Relaxed crystal structures

BeGeW2Te6 (Cmmm), relaxed in r2SCAN+rVV10:
{"group": "Cmmm", "cell": {"a": 10.941, "b": 14.234, "c": 3.407}, "sites": [["Be", "2a", 0, 0, 0], ["Ge", "2b", 0.5, 0, 0], ["W", "4h", 0.1955, 0, 0.5], ["Te", "4j", 0, 0.1302, 0.5], ["Te", "8p", 0.1981, 0.3755, 0]]}

BeGeW2Te6 (P1), relaxed in r2SCAN+rVV10:
{"group": "P1", "cell": {"a": 7.017, "b": 7.163, "c": 35.934, "alpha": 91.2, "beta": 85.3, "gamma": 119.38}, "sites": [["W", "1a", 0.3, 0.601, 0.0808], ["W", "1a", 0.8179, 0.6111, 0.0791], ["W", "1a", 0.7147, 0.9582, 0.0857], ["W", "1a", 0.2466, 0.961, 0.0851], ["Te", "1a", 0.3997, 0.8487, 0.1422], ["Te", "1a", 0.9109, 0.8628, 0.139], ["Te", "1a", 0.4165, 0.3517, 0.1234], ["Te", "1a", 0.9048, 0.3486, 0.1243], ["Te", "1a", 0.6272, 0.7055, 0.0257], ["Te", "1a", 0.1409, 0.7098, 0.0242], ["Te", "1a", 0.1217, 0.2082, 0.0433], ["Te", "1a", 0.6319, 0.2204, 0.0412], ["W", "1a", 0.4091, 0.4803, 0.2811], ["W", "1a", 0.9092, 0.4803, 0.281], ["W", "1a", -0.0214, 0.1242, 0.2872], ["W", "1a", 0.4786, 0.1243, 0.2871], ["Te", "1a", 0.2512, 0.2154, 0.3422], ["Te", "1a", 0.7511, 0.2154, 0.3422], ["Te", "1a", 0.262, 0.7223, 0.3246], ["Te", "1a", 0.7618, 0.7221, 0.3246], ["Te", "1a", 0.1365, 0.3888, 0.226], ["Te", "1a", 0.6368, 0.3896, 0.226], ["Te", "1a", 0.6261, 0.8821, 0.2433], ["Te", "1a", 0.1257, 0.8821, 0.2434], ["W", "1a", 0.1469, 0.6248, 0.4804], ["W", "1a", 0.6485, 0.625, 0.4804], ["W", "1a", 0.5707, 0.9766, 0.4867], ["W", "1a", 0.0727, 0.979, 0.486], ["Te", "1a", 0.2454, 0.8752, 0.5416], ["Te", "1a", 0.749, 0.8758, 0.5415], ["Te", "1a", 0.2521, 0.3703, 0.524], ["Te", "1a", 0.7527, 0.371, 0.5231], ["Te", "1a", 0.4725, 0.7282, 0.4253], ["Te", "1a", -0.0274, 0.7278, 0.425], ["Te", "1a", -0.0339, 0.2316, 0.4432], ["Te", "1a", 0.4675, 0.2318, 0.4432], ["Te", "1a", 0.0676, 0.0843, 0.63], ["Te", "1a", 0.3991, 0.7488, 0.6315], ["Te", "1a", 0.7334, 0.4165, 0.6296], ["Be", "1a", 0.3931, 0.0817, 0.6492], ["Be", "1a", 0.7282, 0.7478, 0.6491], ["Be", "1a", 0.0579, 0.4128, 0.6488], ["Te", "1a", 0.3614, 0.0723, 0.7207], ["Te", "1a", 0.695, 0.7379, 0.7201], ["Te", "1a", 0.0269, 0.4042, 0.7205], ["Be", "1a", 0.6878, 0.068, 0.7394], ["Be", "1a", 0.0203, 0.7352, 0.7391], ["Be", "1a", 0.3549, 0.4037, 0.7393], ["Te", "1a", 0.6522, 0.0589, 0.8099], ["Te", "1a", -0.015, 0.7263, 0.8094], ["Te", "1a", 0.3201, 0.3952, 0.8098], ["Ge", "1a", -0.0349, 0.0516, 0.8503], ["Ge", "1a", 0.3019, 0.7208, 0.8499], ["Ge", "1a", 0.6359, 0.3924, 0.8503], ["Te", "1a", 0.2811, 0.0523, 0.9157], ["Te", "1a", 0.6093, 0.7155, 0.9082], ["Te", "1a", -0.0558, 0.3731, 0.9137], ["Ge", "1a", 0.594, 0.0359, 0.9565], ["Ge", "1a", -0.0853, 0.7044, 0.9503], ["Ge", "1a", 0.2677, 0.3848, 0.9557]]}

BeGeW2Te6 (P1), relaxed in r2SCAN+rVV10:
{"group": "P1", "cell": {"a": 6.965, "b": 7.13, "c": 36.913, "alpha": 91.15, "beta": 90.86, "gamma": 119.23}, "sites": [["W", "1a", 0.3, 0.601, 0.0808], ["W", "1a", 0.7993, 0.5997, 0.0811], ["W", "1a", 0.7295, 0.9574, 0.0866], ["W", "1a", 0.2274, 0.9574, 0.0865], ["Te", "1a", 0.4387, 0.8694, 0.1402], ["Te", "1a", 0.9384, 0.8688, 0.1404], ["Te", "1a", 0.4321, 0.3598, 0.1236], ["Te", "1a", 0.9333, 0.3599, 0.1236], ["Te", "1a", 0.5905, 0.6877, 0.0274], ["Te", "1a", 0.0876, 0.6876, 0.0274], ["Te", "1a", 0.096, 0.1992, 0.0437], ["Te", "1a", 0.5949, 0.1969, 0.0439], ["W", "1a", 0.4951, 0.4602, 0.277], ["W", "1a", 0.995, 0.4602, 0.277], ["W", "1a", 0.0681, 0.1055, 0.2827], ["W", "1a", 0.5681, 0.1055, 0.2827], ["Te", "1a", 0.3764, 0.2134, 0.3364], ["Te", "1a", 0.8764, 0.2135, 0.3364], ["Te", "1a", 0.3765, 0.7164, 0.3195], ["Te", "1a", 0.8765, 0.7164, 0.3195], ["Te", "1a", 0.1871, 0.3528, 0.2233], ["Te", "1a", 0.6871, 0.3528, 0.2233], ["Te", "1a", 0.6865, 0.849, 0.24], ["Te", "1a", 0.1865, 0.849, 0.24], ["W", "1a", 0.3603, 0.6586, 0.4726], ["W", "1a", 0.859, 0.6586, 0.4726], ["W", "1a", 0.7889, 1.016, 0.4781], ["W", "1a", 0.288, 1.0146, 0.4784], ["Te", "1a", 0.5007, 0.9284, 0.5319], ["Te", "1a", 0.9981, 0.9288, 0.5319], ["Te", "1a", 0.4922, 0.417, 0.5152], ["Te", "1a", 0.993, 0.4185, 0.5153], ["Te", "1a", 0.6491, 0.746, 0.4188], ["Te", "1a", 0.1489, 0.7457, 0.4189], ["Te", "1a", 0.1559, 0.2559, 0.4358], ["Te", "1a", 0.6548, 0.2558, 0.4358], ["Te", "1a", 0.2534, 0.9291, 0.6235], ["Te", "1a", 0.5846, 0.5971, 0.6213], ["Te", "1a", -0.0834, 0.261, 0.6213], ["Ge", "1a", 0.5981, 0.9362, 0.6616], ["Ge", "1a", -0.076, 0.5999, 0.6611], ["Ge", "1a", 0.2608, 0.273, 0.6611], ["Te", "1a", -0.0549, 0.9488, 0.7292], ["Te", "1a", 0.278, 0.6153, 0.729], ["Te", "1a", 0.6117, 0.2824, 0.7292], ["Be", "1a", 0.2844, 0.9523, 0.7484], ["Be", "1a", 0.617, 0.6192, 0.7485], ["Be", "1a", -0.0492, 0.2858, 0.7486], ["Te", "1a", 0.2978, 0.9648, 0.8176], ["Te", "1a", 0.6299, 0.6321, 0.8176], ["Te", "1a", -0.0356, 0.2988, 0.8177], ["Be", "1a", 0.6373, 0.9696, 0.8361], ["Be", "1a", -0.0309, 0.6354, 0.8356], ["Be", "1a", 0.3033, 0.3009, 0.8358], ["Ge", "1a", 0.6461, 0.9825, 0.898], ["Ge", "1a", -0.0257, 0.647, 0.8971], ["Ge", "1a", 0.3108, 0.31, 0.8976], ["Te", "1a", -0.0085, 0.9857, 0.9348], ["Te", "1a", 0.3199, 0.6508, 0.9329], ["Te", "1a", 0.6601, 0.3241, 0.9349]]}

BeGeW2Te6 (P-1), relaxed in r2SCAN+rVV10:
{"group": "P-1", "cell": {"a": 6.984, "b": 7.138, "c": 37.395, "alpha": 91.32, "beta": 90.52, "gamma": 119.29}, "sites": [["W", "2i", 0.2134, 0.1772, -0.0029], ["W", "2i", 0.7134, 0.1772, -0.0029], ["Te", "2i", 0.0931, 0.9307, 0.0558], ["Te", "2i", 0.5931, 0.9307, 0.0558], ["Te", "2i", 0.0936, 0.4333, 0.0392], ["Te", "2i", 0.5936, 0.4333, 0.0392], ["W", "2i", 0.0675, 0.3652, 0.19], ["W", "2i", 0.5665, 0.3652, 0.1901], ["W", "2i", 0.4961, 0.7226, 0.1956], ["W", "2i", 0.9953, 0.7216, 0.1958], ["Te", "2i", 0.2058, 0.6353, 0.2485], ["Te", "2i", 0.7039, 0.6352, 0.2486], ["Te", "2i", 0.1984, 0.124, 0.2323], ["Te", "2i", 0.6993, 0.1256, 0.2323], ["Te", "2i", 0.3582, 0.4528, 0.1371], ["Te", "2i", 0.858, 0.4525, 0.1372], ["Te", "2i", 0.8641, 0.9624, 0.1538], ["Te", "2i", 0.3634, 0.9623, 0.1538], ["Te", "2i", 0.6294, -0.0308, 0.3404], ["Te", "2i", -0.0359, 0.6372, 0.3444], ["Te", "2i", 0.2967, 0.3039, 0.341], ["Be", "2i", -0.0323, -0.0245, 0.3558], ["Be", "2i", 0.305, 0.64, 0.3563], ["Be", "2i", 0.632, 0.3028, 0.3557], ["Ge", "2i", -0.0177, -0.0153, 0.4171], ["Ge", "2i", 0.3161, 0.6508, 0.4174], ["Ge", "2i", 0.6487, 0.3175, 0.417], ["Te", "2i", 0.3217, -0.0096, 0.4542], ["Te", "2i", 0.6583, 0.6576, 0.4542], ["Te", "2i", -0.01, 0.3261, 0.4542]]}

BeGeW2Te6 (P-1), relaxed in r2SCAN+rVV10:
{"group": "P-1", "cell": {"a": 6.948, "b": 7.106, "c": 38.173, "alpha": 96.26, "beta": 90.86, "gamma": 119.27}, "sites": [["W", "2i", 0.2126, 0.1756, -0.0028], ["W", "2i", 0.7126, 0.1756, -0.0028], ["Te", "2i", 0.1122, 0.9654, 0.0553], ["Te", "2i", 0.6122, 0.9654, 0.0553], ["Te", "2i", 0.1073, 0.4582, 0.0389], ["Te", "2i", 0.6073, 0.4582, 0.0389], ["W", "2i", 0.1316, 0.4835, 0.1887], ["W", "2i", 0.6326, 0.4835, 0.1887], ["W", "2i", 0.5628, 0.8438, 0.1943], ["W", "2i", 1.063, 0.8447, 0.1941], ["Te", "2i", 0.289, 0.7902, 0.2465], ["Te", "2i", 0.791, 0.79, 0.2466], ["Te", "2i", 0.279, 0.2702, 0.2306], ["Te", "2i", 0.7781, 0.2684, 0.2306], ["Te", "2i", 0.4051, 0.5379, 0.1362], ["Te", "2i", 0.9052, 0.5382, 0.1361], ["Te", "2i", 0.9162, 1.0584, 0.1525], ["Te", "2i", 0.4169, 1.0584, 0.1525], ["Te", "2i", 0.5704, 0.8697, 0.3408], ["Te", "2i", 0.9064, 0.5317, 0.3383], ["Te", "2i", 0.2418, 0.2027, 0.338], ["Ge", "2i", 0.9292, 0.8951, 0.3718], ["Be", "2i", 0.2494, 0.5482, 0.3591], ["Be", "2i", 0.5853, 0.2208, 0.3592], ["Be", "2i", 0.9611, 0.9434, 0.4307], ["Ge", "2i", 0.2867, 0.6001, 0.4191], ["Ge", "2i", 0.6202, 0.2676, 0.4191], ["Te", "2i", 0.3037, 0.9626, 0.4544], ["Te", "2i", 0.6444, 0.6347, 0.4543], ["Te", "2i", 0.9723, 0.2909, 0.4543]]}

BeGeW2Te6 (P312), relaxed in r2SCAN+rVV10:
{"group": "P312", "cell": {"a": 7.009, "c": 37.931}, "sites": [["Be", "2g", 0, 0, 0.3594], ["Be", "2h", "1/3", "2/3", 0.3587], ["Be", "2i", "2/3", "1/3", 0.4297], ["Ge", "2g", 0, 0, 0.4189], ["Ge", "2h", "1/3", "2/3", 0.4185], ["Ge", "2i", "2/3", "1/3", 0.3708], ["W", "1a", 0, 0, 0], ["W", "2h", "1/3", "2/3", 0.1882], ["W", "3j", 0.5, 0.5, 0], ["W", "6l", 0.3328, 0.1653, 0.8117], ["Te", "2g", 0, 0, 0.1404], ["Te", "2g", 0, 0, 0.2363], ["Te", "2h", "1/3", "2/3", 0.0478], ["Te", "6l", 0, 0.4982, 0.2359], ["Te", "6l", 0.0036, 0.3315, 0.6618], ["Te", "6l", 0.3333, 0.1667, 0.0478], ["Te", "6l", 0.3382, 0.0042, 0.454], ["Te", "6l", 0.4992, 0.0002, 0.1405]]}

BeGeW2Te6 (Cm), relaxed in r2SCAN+rVV10:
{"group": "Cm", "cell": {"a": 6.797, "b": 11.364, "c": 6.703, "beta": 93.51}, "sites": [["Be", "2a", 0, 0, 0], ["Ge", "2a", 0.154, 0, 0.7215], ["W", "4b", 0.0172, 0.3761, 0.7823], ["Te", "2a", 0.3825, 0, 0.0981], ["Te", "2a", 0.684, 0, 0.5028], ["Te", "4b", 0.1978, 0.1998, 0.5376], ["Te", "4b", 0.3477, 0.3147, 0.0225]]}

BeGeW2Te6 (P21), relaxed in r2SCAN+rVV10:
{"group": "P2_1", "cell": {"a": 6.922, "b": 6.345, "c": 24.283, "beta": 90.16}, "sites": [["Be", "2a", 0.0824, 0, 0.4575], ["Be", "2a", 0.4173, 0.4999, 0.4582], ["Ge", "2a", 0.0584, 0.9733, 0.6431], ["Ge", "2a", 0.4447, 0.4741, 0.6445], ["W", "2a", 0.0025, 0.7573, 0.1524], ["W", "2a", 0.2484, 0.9006, 0.856], ["W", "2a", 0.2512, 0.4012, 0.1444], ["W", "2a", 0.5005, 0.7572, 0.1523], ["Te", "2a", 0.001, 0.4999, 0.0627], ["Te", "2a", 0.0019, 0.151, 0.2089], ["Te", "2a", 0.0568, 0.4029, 0.6306], ["Te", "2a", 0.0834, 0.3787, 0.4608], ["Te", "2a", 0.2477, 0.159, 0.767], ["Te", "2a", 0.2489, 0.5069, 0.9117], ["Te", "2a", 0.2508, 1.0078, 0.0883], ["Te", "2a", 0.2522, 0.6596, 0.2341], ["Te", "2a", 0.4164, 0.8788, 0.4598], ["Te", "2a", 0.4462, 0.9011, 0.63], ["Te", "2a", 0.4975, 0.6493, 0.7914], ["Te", "2a", 0.4997, 0.9993, 0.9373]]}
